Relaxed point defects in Hg2Cd3SeS4 (I-4m2)

Each is one defect in a periodic cell, named by the atoms that it adds and removes. Nearby atoms may have rearranged, and its site needn't be the most stable one. Unless it was free, the lattice is the bulk crystal's, which may come from another functional.

Cu in place of one Cd atom (Cd26CuHg18S36Se9, charge +2, atomic moments summing to 0.8 μB), relaxed in r2SCAN+rVV10:
90
Lattice="12.5579 0 0 0 12.5579 0 6.279 6.279 14.7801" pbc="T T T"
Cd 12.501 8.366 0.012
Cd 12.553 12.536 0.028
Cd 0.082 4.163 0.078
Cd 3.785 4.257 0.325
S 4.215 2.096 1.443
S 8.336 2.123 1.361
S 8.347 6.298 1.399
S 8.334 10.444 1.393
S 12.53 10.446 1.45
S 4.192 10.476 1.404
S 12.577 2.06 1.474
S 12.575 6.28 1.46
S 4.201 6.38 1.488
Cd 10.427 2.094 2.828
Cd 2.092 10.443 2.823
Cd 10.415 10.463 2.845
Cd 2.101 2.075 2.911
Cd 6.316 2.098 2.888
Cd 6.317 6.294 2.921
Cd 10.445 6.309 2.851
Cd 6.269 10.463 2.856
Cd 2.076 6.353 2.95
S 2.089 4.195 4.303
S 6.324 4.183 4.306
S 10.412 4.192 4.251
S 6.273 8.402 4.331
S 10.449 8.388 4.304
S 2.096 12.525 4.29
S 6.277 12.554 4.3
S 10.423 12.564 4.275
S 2.085 8.434 4.364
Hg 4.213 4.168 5.717
Hg 12.489 4.21 5.704
Hg 4.171 12.524 5.737
Hg 12.546 12.549 5.688
Hg 8.394 4.204 5.825
Hg 4.186 8.427 5.814
Hg 8.368 8.439 5.783
Hg 12.516 8.448 5.796
Hg 8.355 12.586 5.779
Se 4.26 6.261 7.339
Se 12.399 14.641 7.345
Se 8.406 6.322 7.379
Se 12.582 6.29 7.35
Se 8.418 10.513 7.43
Se 12.516 10.542 7.431
Se 4.246 14.624 7.374
Se 8.38 14.65 7.43
Se 4.191 10.516 7.458
Hg 14.586 15.139 8.576
Hg 14.714 6.162 8.893
Hg 14.615 10.213 8.945
Hg 6.326 6.266 8.99
Hg 10.506 6.335 8.973
Hg 6.334 10.439 9.021
Hg 10.468 10.59 9.124
Hg 6.314 14.638 9.067
Hg 10.408 14.669 9.149
S 14.803 8.201 10.438
S 6.354 8.349 10.465
S 10.507 8.416 10.473
S 6.153 12.535 10.494
S 6.279 16.75 10.469
S 14.635 16.707 10.505
S 10.441 16.822 10.479
S 10.465 12.619 10.644
S 14.26 11.873 11.184
Cd 12.666 8.326 11.745
Cd 8.428 8.335 11.912
Cd 16.861 8.259 11.923
Cd 8.259 12.613 11.908
Cu 12.285 12.839 11.906
Cd 16.768 16.684 11.901
Cd 8.354 16.769 11.919
Cd 12.513 16.794 11.924
Cd 16.717 12.442 12.054
S 13.19 10.786 12.639
S 12.5 14.627 13.228
S 12.561 6.362 13.325
S 8.389 10.477 13.298
S 16.695 14.6 13.334
S 16.755 6.195 13.359
S 8.359 6.285 13.365
S 16.881 10.326 13.389
S 8.311 14.677 13.351
Cd 10.444 14.69 14.704
Cd 14.561 14.651 14.707
Cd 10.464 6.286 14.752
Cd 14.788 10.507 14.768
Cd 14.653 18.825 14.765

Cu in place of one Cd atom (Cd53CuHg36S72Se18, charge -1), relaxed in r2SCAN+rVV10:
180
Lattice="-12.5579 -12.5579 0 -2.093 -10.4649 14.7801 -16.7439 8.372 0" pbc="T T T"
Cd -12.56 -12.552 0.001
Cd -16.743 -8.372 0.002
Cd -25.116 -4.186 0.002
Cd -20.928 -4.193 0.005
Cd -20.929 0.001 0.002
Cd -16.744 4.185 0
Cd -8.377 4.169 0.002
S -16.746 -10.467 1.436
S -12.559 -10.453 1.431
S -25.115 -6.288 1.429
S -20.928 -6.289 1.439
S -16.742 -6.276 1.438
S -12.549 -6.248 1.411
S -8.377 -6.245 1.409
S -25.117 -2.084 1.428
S -20.933 -2.096 1.438
S -16.745 -2.093 1.439
S -12.554 -2.093 1.425
S -8.373 -2.09 1.428
S -4.186 -2.093 1.438
S -20.933 2.094 1.439
S -16.742 2.092 1.437
S -12.548 2.06 1.408
S -8.38 2.062 1.414
S -16.744 6.282 1.435
Cd -18.852 -10.478 2.859
Cd -14.652 -10.462 2.873
Cd -10.466 -10.461 2.871
Cd -27.207 -6.278 2.873
Cd -23.025 -6.282 2.873
Cd -18.833 -6.29 2.877
Cd -14.634 -6.271 2.856
Cd -10.463 -6.27 2.855
Cd -6.297 -6.266 2.861
Cd -23.029 -2.092 2.873
Cd -18.836 -2.094 2.871
Cd -14.636 -2.092 2.855
Cd -10.466 -2.091 2.857
Cd -6.292 -2.09 2.86
Cd -2.095 -2.088 2.875
Cd -18.838 2.098 2.872
Cd -14.632 2.087 2.854
Cd -10.467 2.088 2.859
S -18.827 -12.561 4.307
S -14.646 -12.554 4.306
S -10.468 -12.555 4.3
S -27.204 -8.379 4.292
S -23.03 -8.377 4.301
S -18.831 -8.388 4.304
S -14.645 -8.362 4.295
S -10.468 -8.362 4.293
S -6.295 -8.365 4.296
S -23.035 -4.187 4.304
S -18.841 -4.19 4.301
S -14.65 -4.181 4.297
S -10.463 -4.182 4.301
S -6.27 -4.178 4.305
S -2.087 -4.183 4.304
S -18.84 0 4.3
S -14.647 -0.002 4.296
S -10.461 -0.001 4.303
Hg -20.924 -12.559 5.775
Hg -16.738 -12.555 5.795
Hg -12.557 -12.555 5.805
Hg -25.122 -8.35 5.79
Hg -20.932 -8.377 5.772
Hg -16.733 -8.4 5.788
Hg -12.556 -8.393 5.787
Hg -8.385 -8.394 5.789
Hg -29.294 -8.347 5.787
Hg -25.126 -4.184 5.795
Hg -20.938 -4.186 5.775
Hg -16.741 -4.195 5.772
Hg -12.556 -4.19 5.774
Hg -8.369 -4.189 5.774
Hg -4.179 -4.16 5.789
Hg -20.94 0.007 5.768
Hg -16.74 0.005 5.771
Hg -12.556 0.006 5.774
Se -12.555 -14.653 7.413
Se -16.694 -14.645 7.422
Se -25.115 -10.461 7.393
Se -20.916 -10.466 7.399
Se -16.689 -10.469 7.425
Se -12.556 -10.46 7.414
Se -8.423 -10.468 7.42
Se -25.163 -6.275 7.419
Se -20.942 -6.281 7.392
Se -16.743 -6.285 7.39
Se -12.56 -6.278 7.39
Se -8.375 -6.282 7.391
Se -4.183 -6.276 7.388
Se -20.943 -2.089 7.39
Se -16.744 -2.095 7.387
Se -12.557 -2.09 7.392
Se -8.361 -2.095 7.397
Se -16.741 2.093 7.386
Hg -18.811 -14.646 9.006
Hg -23.019 -10.463 9.01
Hg -18.807 -10.468 9.005
Hg -6.307 -10.467 9.001
Hg -27.212 -10.442 9.019
Hg -23.049 -6.274 9.005
Hg -18.84 -6.281 9.006
Hg -14.648 -6.303 9.02
Hg -10.47 -6.3 9.02
Hg -6.278 -6.279 9.009
Hg -2.088 -6.259 9.014
Hg -18.842 -2.089 9.005
Hg -14.652 -2.093 9.014
Hg -10.46 -2.095 9.011
Hg -14.616 -14.54 9.105
Hg -10.497 -14.535 9.105
Hg -14.611 -10.584 9.115
Hg -10.503 -10.582 9.111
S -18.834 -16.743 10.483
S -14.641 -16.732 10.474
S -27.205 -12.553 10.481
S -23.009 -12.557 10.488
S -18.795 -12.557 10.494
S -27.215 -8.357 10.474
S -23.024 -8.369 10.485
S -18.833 -8.371 10.485
S -14.638 -8.386 10.479
S -10.471 -8.385 10.477
S -6.279 -8.373 10.482
S -23.061 -4.184 10.49
S -18.848 -4.185 10.483
S -14.653 -4.191 10.482
S -10.465 -4.19 10.483
S -18.834 0.004 10.479
S -14.445 -12.564 10.659
S -10.666 -12.561 10.658
Cd -20.927 -16.747 11.914
Cd -16.726 -16.736 11.907
Cd -12.556 -16.665 11.934
Cd -25.111 -12.56 11.914
Cd -20.903 -12.558 11.911
Cd -16.658 -12.56 11.886
Cd -8.452 -12.555 11.887
Cd -29.299 -12.536 11.915
Cd -12.553 -8.458 11.941
Cd -25.132 -8.361 11.91
Cd -20.929 -8.373 11.913
Cd -16.724 -8.382 11.908
Cd -8.386 -8.381 11.909
Cd -4.185 -8.37 11.911
Cd -20.954 -4.186 11.907
Cd -16.748 -4.185 11.912
Cd -12.559 -4.21 11.917
Cu -12.554 -12.574 11.983
S -12.561 -14.508 13.235
S -12.557 -10.628 13.226
S -16.744 -18.835 13.346
S -12.556 -18.804 13.334
S -25.114 -14.662 13.345
S -16.737 -14.648 13.343
S -8.382 -14.644 13.343
S -25.113 -10.464 13.345
S -16.733 -10.47 13.343
S -8.382 -10.468 13.346
S -4.19 -10.465 13.348
S -20.936 -6.278 13.35
S -16.744 -6.28 13.344
S -12.556 -6.314 13.336
S -8.372 -6.281 13.349
S -16.744 -2.083 13.343
S -20.926 -14.652 13.351
S -20.923 -10.466 13.352
Cd -14.588 -14.623 14.715
Cd -10.532 -14.618 14.715
Cd -14.581 -10.496 14.711
Cd -10.534 -10.492 14.716
Cd -14.644 -18.818 14.777
Cd -10.469 -18.817 14.778
Cd -18.82 -14.648 14.777
Cd -6.298 -14.648 14.776
Cd -18.816 -10.468 14.776
Cd -6.295 -10.468 14.776
Cd -14.645 -6.297 14.777

Cu in place of one Cd atom (Cd53CuHg36S72Se18, atomic moments summing to 0.8 μB), relaxed in r2SCAN+rVV10:
180
Lattice="-12.5579 -12.5579 0 -2.093 -10.4649 14.7801 -16.7439 8.372 0" pbc="T T T"
Cd -12.562 -12.551 0
Cd -16.744 -8.373 0.003
Cd -25.118 -4.184 0.001
Cd -20.931 -4.192 0.007
Cd -16.739 -4.186 0.004
Cd -20.931 0.002 0.004
Cd -16.736 0.001 0.004
Cd -4.198 -0.002 -0.001
Cd -16.749 4.188 0
Cd -12.557 4.173 -0.001
Cd -8.373 4.173 0.006
S -16.75 -10.467 1.436
S -12.562 -10.452 1.431
S -25.116 -6.286 1.431
S -20.928 -6.288 1.445
S -16.741 -6.28 1.442
S -12.542 -6.236 1.397
S -8.388 -6.236 1.401
S -25.117 -2.081 1.428
S -20.934 -2.095 1.441
S -16.744 -2.093 1.441
S -12.548 -2.091 1.419
S -8.381 -2.088 1.425
S -4.193 -2.093 1.436
S -20.938 2.097 1.44
S -16.744 2.096 1.441
S -12.541 2.053 1.4
S -8.387 2.057 1.411
S -16.748 6.284 1.435
Cd -18.853 -10.482 2.86
Cd -14.655 -10.463 2.869
Cd -10.467 -10.459 2.865
Cd -27.211 -6.277 2.867
Cd -23.027 -6.279 2.874
Cd -18.833 -6.293 2.881
Cd -14.63 -6.271 2.854
Cd -10.465 -6.268 2.858
Cd -6.303 -6.261 2.86
Cd -23.031 -2.091 2.872
Cd -18.839 -2.094 2.873
Cd -14.638 -2.092 2.858
Cd -10.466 -2.09 2.871
Cd -6.294 -2.088 2.862
Cd -2.101 -2.088 2.87
Cd -18.842 2.103 2.874
Cd -14.632 2.089 2.853
Cd -10.468 2.09 2.866
S -18.824 -12.562 4.314
S -14.652 -12.553 4.304
S -10.465 -12.553 4.298
S -27.206 -8.375 4.297
S -23.034 -8.373 4.311
S -18.828 -8.393 4.31
S -14.644 -8.363 4.297
S -10.472 -8.363 4.296
S -6.303 -8.363 4.3
S -23.038 -4.185 4.311
S -18.842 -4.19 4.304
S -14.649 -4.183 4.298
S -10.462 -4.183 4.308
S -6.27 -4.174 4.31
S -2.089 -4.176 4.309
S -18.842 0.003 4.301
S -14.647 0 4.297
S -10.459 0.002 4.311
Hg -20.92 -12.558 5.78
Hg -16.738 -12.557 5.801
Hg -12.559 -12.556 5.783
Hg -20.929 -8.38 5.773
Hg -16.732 -8.405 5.792
Hg -12.559 -8.387 5.787
Hg -8.389 -8.389 5.79
Hg -29.298 -8.346 5.788
Hg -25.125 -8.35 5.794
Hg -25.127 -4.185 5.793
Hg -20.936 -4.186 5.774
Hg -16.742 -4.194 5.772
Hg -12.558 -4.188 5.776
Hg -8.366 -4.185 5.777
Hg -4.179 -4.154 5.793
Hg -20.942 0.009 5.765
Hg -16.743 0.004 5.768
Hg -12.556 0.005 5.777
Se -16.688 -14.638 7.435
Se -12.553 -14.641 7.421
Se -25.111 -10.459 7.396
Se -20.912 -10.465 7.4
Se -16.683 -10.476 7.436
Se -12.552 -10.47 7.419
Se -8.428 -10.477 7.437
Se -25.169 -6.262 7.438
Se -20.942 -6.281 7.391
Se -16.747 -6.287 7.389
Se -12.561 -6.281 7.393
Se -8.374 -6.283 7.394
Se -4.188 -6.273 7.385
Se -20.942 -2.086 7.387
Se -16.746 -2.094 7.387
Se -12.556 -2.092 7.394
Se -8.357 -2.095 7.399
Se -16.742 2.098 7.384
Hg -18.809 -14.648 9.006
Hg -27.212 -10.455 9.012
Hg -23.014 -10.464 9.011
Hg -18.807 -10.465 9.006
Hg -6.295 -10.462 9.004
Hg -23.039 -6.279 9.007
Hg -18.841 -6.281 9.009
Hg -14.653 -6.294 9.017
Hg -10.469 -6.287 9.015
Hg -6.277 -6.277 9.01
Hg -2.093 -6.273 9.005
Hg -18.842 -2.091 9.007
Hg -14.652 -2.094 9.014
Hg -10.457 -2.094 9.011
Hg -14.608 -14.565 9.112
Hg -10.503 -14.559 9.115
Hg -14.602 -10.558 9.116
Hg -10.505 -10.552 9.115
S -18.838 -16.743 10.481
S -14.648 -16.743 10.476
S -27.207 -12.553 10.481
S -23.012 -12.558 10.485
S -18.806 -12.556 10.486
S -27.213 -8.363 10.477
S -23.023 -8.37 10.482
S -18.836 -8.371 10.482
S -14.644 -8.38 10.484
S -10.467 -8.378 10.482
S -6.278 -8.371 10.48
S -23.059 -4.183 10.482
S -18.85 -4.185 10.481
S -14.654 -4.192 10.482
S -10.466 -4.19 10.482
S -18.836 0.004 10.478
S -14.473 -12.563 10.666
S -10.642 -12.558 10.684
Cd -20.929 -16.745 11.915
Cd -16.738 -16.743 11.908
Cd -12.56 -16.697 11.919
Cd -25.111 -12.56 11.915
Cd -20.91 -12.558 11.912
Cd -16.697 -12.558 11.9
Cd -8.416 -12.552 11.909
Cd -29.301 -12.539 11.915
Cd -25.123 -8.369 11.91
Cd -20.929 -8.372 11.914
Cd -16.736 -8.376 11.911
Cd -12.555 -8.423 11.93
Cd -8.376 -8.372 11.913
Cd -4.185 -8.371 11.913
Cd -20.952 -4.186 11.91
Cd -16.75 -4.184 11.913
Cd -12.559 -4.205 11.918
Cu -12.556 -12.575 11.968
S -12.551 -14.513 13.198
S -12.548 -10.618 13.193
S -16.746 -18.837 13.346
S -12.558 -18.806 13.339
S -25.116 -14.661 13.345
S -16.743 -14.651 13.342
S -8.381 -14.648 13.339
S -25.114 -10.464 13.345
S -16.739 -10.468 13.345
S -8.38 -10.462 13.345
S -4.193 -10.465 13.346
S -20.939 -6.277 13.347
S -16.747 -6.279 13.345
S -12.556 -6.309 13.343
S -8.373 -6.278 13.349
S -16.747 -2.083 13.343
S -20.929 -14.651 13.351
S -20.927 -10.465 13.351
Cd -14.599 -14.614 14.705
Cd -10.519 -14.61 14.712
Cd -14.591 -10.498 14.704
Cd -10.522 -10.492 14.714
Cd -14.65 -18.821 14.777
Cd -10.467 -18.818 14.778
Cd -6.296 -14.648 14.777

Ag in place of one Hg atom (AgCd27Hg17S36Se9, charge +1), loosely relaxed in r2SCAN+rVV10:
90
Lattice="12.5579 0 0 0 12.5579 0 6.279 6.279 14.7801" pbc="T T T"
Cd 12.558 4.17 0.055
Cd 12.557 8.391 0.054
S 4.21 2.094 1.406
S 8.338 2.098 1.404
S 12.557 2.059 1.441
S 4.211 6.28 1.415
S 8.34 6.282 1.414
S 4.208 10.464 1.412
S 8.342 10.465 1.409
S 12.557 10.504 1.438
S 12.555 6.281 1.49
Cd 2.119 2.054 2.823
Cd 10.434 2.066 2.816
Cd 2.15 6.274 2.848
Cd 10.402 6.283 2.847
Cd 2.113 10.496 2.826
Cd 10.439 10.502 2.819
Cd 6.275 2.053 2.869
Cd 6.276 6.28 2.886
Cd 6.276 10.507 2.869
S 2.273 12.555 4.239
S 10.266 12.563 4.226
S 2.162 4.152 4.299
S 6.272 4.166 4.288
S 10.385 4.16 4.296
S 2.161 8.397 4.297
S 6.276 8.394 4.288
S 10.387 8.406 4.296
S 6.273 12.559 4.346
Ag 12.544 12.606 4.894
Hg 12.55 4.481 5.436
Hg 12.55 8.071 5.437
Hg 4.256 4.139 5.843
Hg 8.283 4.136 5.839
Hg 4.257 8.439 5.837
Hg 8.288 8.442 5.84
Hg 4.218 12.561 5.853
Hg 8.327 12.563 5.852
Se 4.245 6.287 7.367
Se 8.326 6.286 7.363
Se 12.571 6.277 7.381
Se 4.124 10.476 7.47
Se 8.448 10.48 7.47
Se 12.568 11.35 7.485
Se 12.566 13.764 7.494
Se 4.129 14.646 7.466
Se 8.449 14.648 7.463
Hg 10.386 6.282 8.962
Hg 14.756 6.273 8.98
Hg 6.288 10.454 8.986
Hg 6.293 14.654 8.983
Hg 6.291 6.274 9.081
Hg 10.559 10.556 9.116
Hg 14.582 10.556 9.122
Hg 10.547 14.558 9.121
Hg 14.594 14.552 9.119
S 10.497 8.384 10.414
S 14.623 8.381 10.42
S 10.493 16.736 10.413
S 14.624 16.728 10.42
S 6.283 8.384 10.489
S 6.279 12.557 10.46
S 6.281 16.726 10.488
S 10.407 12.557 10.674
S 14.713 12.556 10.68
Cd 8.402 8.391 11.884
Cd 12.558 8.353 11.901
Cd 16.723 8.387 11.885
Cd 8.399 16.726 11.884
Cd 16.723 16.725 11.886
Cd 12.555 16.763 11.897
Cd 8.262 12.557 12.008
Cd 12.558 12.561 11.995
Cd 16.859 12.556 12.014
S 8.391 6.279 13.294
S 12.557 6.278 13.327
S 16.725 6.278 13.298
S 12.555 10.43 13.339
S 12.554 14.69 13.341
S 8.353 10.438 13.378
S 16.763 10.435 13.38
S 8.352 14.677 13.377
S 16.761 14.677 13.38
Cd 6.28 6.284 14.714
Cd 10.46 6.276 14.765
Cd 14.653 6.28 14.765
Cd 10.47 10.459 14.766
Cd 14.641 10.462 14.763
Cd 10.467 14.661 14.768
Cd 14.641 14.661 14.766

Ag in place of one Hg atom (AgCd54Hg35S72Se18, charge -1), relaxed in r2SCAN+rVV10:
180
Lattice="-12.5579 -12.5579 0 -2.093 -10.4649 14.7801 -16.7439 8.372 0" pbc="T T T"
Cd -12.556 -12.556 0.011
Cd -12.562 -8.367 -0.001
Cd -25.111 -4.183 0.008
Cd -20.928 -4.189 0.001
Cd -16.747 -4.189 -0.001
Cd -20.93 0 0.004
Cd -4.186 0 0.004
S -12.561 -10.454 1.436
S -16.768 -10.447 1.414
S -25.088 -6.296 1.416
S -20.912 -6.281 1.442
S -16.734 -6.277 1.441
S -12.557 -6.272 1.437
S -8.375 -6.27 1.445
S -25.091 -2.071 1.417
S -20.923 -2.095 1.438
S -16.746 -2.097 1.44
S -12.561 -2.099 1.438
S -8.381 -2.091 1.436
S -4.21 -2.109 1.416
S -20.931 2.09 1.445
S -16.752 2.084 1.438
S -12.57 2.085 1.441
S -8.383 2.093 1.438
S -16.743 6.271 1.435
Cd -18.846 -10.469 2.879
Cd -14.674 -10.449 2.867
Cd -10.446 -10.444 2.866
Cd -27.186 -6.289 2.869
Cd -23.01 -6.272 2.883
Cd -18.823 -6.28 2.888
Cd -14.642 -6.28 2.89
Cd -10.471 -6.277 2.891
Cd -6.282 -6.274 2.886
Cd -23.016 -2.095 2.885
Cd -18.836 -2.099 2.886
Cd -14.652 -2.095 2.879
Cd -10.47 -2.09 2.881
Cd -6.289 -2.087 2.88
Cd -2.114 -2.1 2.866
Cd -18.839 2.093 2.895
Cd -14.664 2.096 2.893
Cd -10.476 2.094 2.884
S -14.706 -12.554 4.247
S -10.399 -12.552 4.241
S -18.861 -12.557 4.316
S -27.239 -8.375 4.327
S -23.029 -8.37 4.318
S -18.834 -8.374 4.317
S -14.628 -8.364 4.321
S -10.495 -8.362 4.322
S -6.287 -8.369 4.314
S -23 -4.184 4.32
S -18.82 -4.187 4.319
S -14.649 -4.181 4.314
S -10.453 -4.178 4.315
S -6.274 -4.18 4.315
S -2.07 -4.188 4.321
S -18.85 -0.009 4.318
S -14.656 -0.008 4.315
S -10.483 -0.001 4.315
Ag -12.549 -12.563 5.41
Hg -20.947 -12.561 5.788
Hg -16.718 -12.555 5.752
Hg -20.932 -8.37 5.782
Hg -16.724 -8.422 5.778
Hg -8.4 -8.419 5.773
Hg -25.142 -8.318 5.782
Hg -25.144 -4.177 5.765
Hg -20.916 -4.179 5.792
Hg -16.733 -4.189 5.806
Hg -12.549 -4.207 5.777
Hg -8.357 -4.201 5.797
Hg -4.164 -4.131 5.778
Hg -20.948 0.015 5.797
Hg -16.754 0.022 5.782
Hg -12.569 0.005 5.804
Hg -12.564 -8.508 5.891
Hg -29.311 -8.228 5.896
Se -12.561 -14.441 7.322
Se -12.558 -10.671 7.312
Se -16.72 -14.63 7.414
Se -20.936 -10.464 7.399
Se -16.717 -10.482 7.414
Se -8.397 -10.473 7.418
Se -25.122 -10.447 7.39
Se -25.149 -6.258 7.418
Se -20.932 -6.277 7.4
Se -16.747 -6.296 7.387
Se -12.557 -6.3 7.379
Se -8.368 -6.3 7.388
Se -4.192 -6.255 7.388
Se -20.932 -2.085 7.403
Se -16.747 -2.078 7.395
Se -12.564 -2.106 7.391
Se -8.373 -2.097 7.399
Se -16.754 2.118 7.382
Hg -14.552 -14.678 8.991
Hg -10.577 -14.677 8.998
Hg -18.816 -14.649 8.993
Hg -27.226 -10.478 8.993
Hg -23.036 -10.462 9.003
Hg -18.82 -10.473 8.988
Hg -6.303 -10.464 9
Hg -14.544 -10.446 8.988
Hg -10.573 -10.439 8.987
Hg -23.049 -6.269 8.992
Hg -18.835 -6.278 9.003
Hg -14.647 -6.271 8.991
Hg -10.467 -6.265 8.99
Hg -6.28 -6.281 9.004
Hg -2.099 -6.295 8.997
Hg -18.84 -2.09 9.006
Hg -14.654 -2.093 9.005
Hg -10.468 -2.086 8.997
S -14.656 -16.755 10.474
S -18.846 -16.743 10.47
S -27.207 -12.56 10.475
S -23.028 -12.556 10.471
S -18.85 -12.56 10.475
S -14.659 -12.561 10.472
S -10.456 -12.555 10.469
S -27.214 -8.385 10.473
S -23.018 -8.366 10.468
S -18.842 -8.376 10.467
S -14.647 -8.366 10.47
S -10.453 -8.361 10.467
S -6.265 -8.37 10.476
S -23.012 -4.183 10.479
S -18.835 -4.184 10.474
S -14.654 -4.184 10.471
S -10.471 -4.178 10.466
S -18.832 -0.002 10.481
Cd -12.563 -16.753 11.903
Cd -20.937 -16.74 11.891
Cd -16.753 -16.74 11.894
Cd -29.297 -12.561 11.908
Cd -25.115 -12.557 11.905
Cd -20.938 -12.562 11.903
Cd -16.747 -12.564 11.891
Cd -12.556 -12.562 11.885
Cd -8.373 -12.555 11.893
Cd -25.113 -8.365 11.887
Cd -20.93 -8.377 11.898
Cd -16.748 -8.386 11.891
Cd -12.547 -8.372 11.895
Cd -8.36 -8.378 11.896
Cd -4.18 -8.374 11.909
Cd -20.925 -4.184 11.907
Cd -16.745 -4.187 11.905
Cd -12.559 -4.182 11.898
S -16.744 -18.83 13.333
S -12.557 -18.839 13.343
S -20.931 -14.655 13.337
S -16.752 -14.654 13.338
S -12.56 -14.655 13.335
S -8.381 -14.652 13.33
S -25.11 -14.65 13.337
S -25.105 -10.456 13.328
S -20.934 -10.468 13.337
S -16.749 -10.473 13.337
S -12.559 -10.467 13.335
S -8.369 -10.464 13.336
S -4.184 -10.465 13.343
S -20.933 -6.284 13.333
S -16.746 -6.289 13.328
S -12.546 -6.278 13.33
S -8.376 -6.275 13.323
S -16.741 -2.095 13.342
Cd -23.016 -18.837 14.778
Cd -18.844 -18.821 14.76
Cd -10.452 -18.815 14.767
Cd -14.654 -14.653 14.769
Cd -10.47 -14.648 14.776
Cd -18.841 -10.471 14.776
Cd -14.651 -10.472 14.774
Cd -10.464 -10.463 14.771
Cd -23.034 -6.295 14.764
Cd -18.839 -6.283 14.776
Cd -14.644 -6.297 14.761

Li in place of one Cd atom (Cd26Hg18LiS36Se9, charge +1), relaxed in r2SCAN+rVV10:
90
Lattice="12.5579 0 0 0 12.5579 0 6.279 6.279 14.7801" pbc="T T T"
Cd 12.506 8.359 0.003
Cd 12.562 12.535 0.019
Cd 0.12 4.162 0.077
Cd 3.851 4.279 0.267
S 4.232 2.127 1.424
S 8.353 2.132 1.357
S 8.37 6.29 1.392
S 12.535 10.443 1.446
S 4.17 10.516 1.437
S 8.358 10.476 1.43
S 12.595 2.057 1.472
S 12.598 6.276 1.461
S 4.203 6.387 1.473
Cd 10.44 2.09 2.822
Cd 10.462 6.304 2.84
Cd 2.125 2.081 2.904
Cd 6.331 2.107 2.88
Cd 6.325 6.3 2.887
Cd 2.076 10.447 2.853
Cd 6.269 10.482 2.856
Cd 10.44 10.477 2.874
Cd 2.095 6.343 2.956
S 10.423 4.189 4.244
S 2.1 4.188 4.31
S 6.315 4.197 4.29
S 6.252 8.4 4.305
S 10.465 8.378 4.297
S 2.097 12.542 4.299
S 6.274 12.574 4.3
S 10.442 12.579 4.292
S 2.09 8.42 4.37
Hg 4.229 4.131 5.731
Hg 12.497 4.16 5.701
Hg 8.358 8.385 5.739
Hg 4.181 12.506 5.75
Hg 12.564 12.526 5.729
Hg 8.395 4.213 5.808
Hg 4.193 8.416 5.834
Hg 12.523 8.418 5.816
Hg 8.366 12.564 5.787
Se 4.253 6.236 7.339
Se 12.562 6.247 7.344
Se 8.41 6.314 7.383
Se 8.381 10.466 7.383
Se 12.525 10.503 7.437
Se 4.209 14.605 7.397
Se 12.36 14.624 7.364
Se 8.333 14.664 7.394
Se 4.169 10.5 7.469
Hg 14.54 15.081 8.611
Hg 14.69 6.113 8.873
Hg 6.317 6.281 8.988
Hg 10.501 6.354 9.001
Hg 14.612 10.217 9.004
Hg 6.33 10.458 9.02
Hg 10.421 10.598 9.071
Hg 6.302 14.652 9.069
Hg 10.322 14.661 9.152
S 14.809 8.141 10.429
S 6.369 8.358 10.468
S 10.543 8.437 10.472
S 6.109 12.545 10.493
S 14.629 16.677 10.519
S 6.281 16.759 10.478
S 10.451 16.824 10.478
S 10.37 12.602 10.562
S 14.242 11.843 11.156
Cd 12.701 8.391 11.774
Cd 8.458 8.342 11.898
Cd 16.856 8.268 11.914
Cd 8.235 12.62 11.88
Li 12.241 12.925 11.892
Cd 16.763 16.665 11.908
Cd 8.368 16.762 11.92
Cd 16.648 12.424 12.02
Cd 12.511 16.813 11.957
S 13.203 10.809 12.672
S 12.566 6.403 13.327
S 8.414 10.484 13.286
S 16.696 14.578 13.339
S 12.511 14.719 13.322
S 16.761 6.193 13.354
S 8.37 6.291 13.359
S 16.925 10.326 13.387
S 8.318 14.674 13.355
Cd 14.805 10.501 14.731
Cd 10.45 14.734 14.729
Cd 14.571 14.679 14.739
Cd 10.474 6.3 14.753
Cd 14.657 6.27 14.76
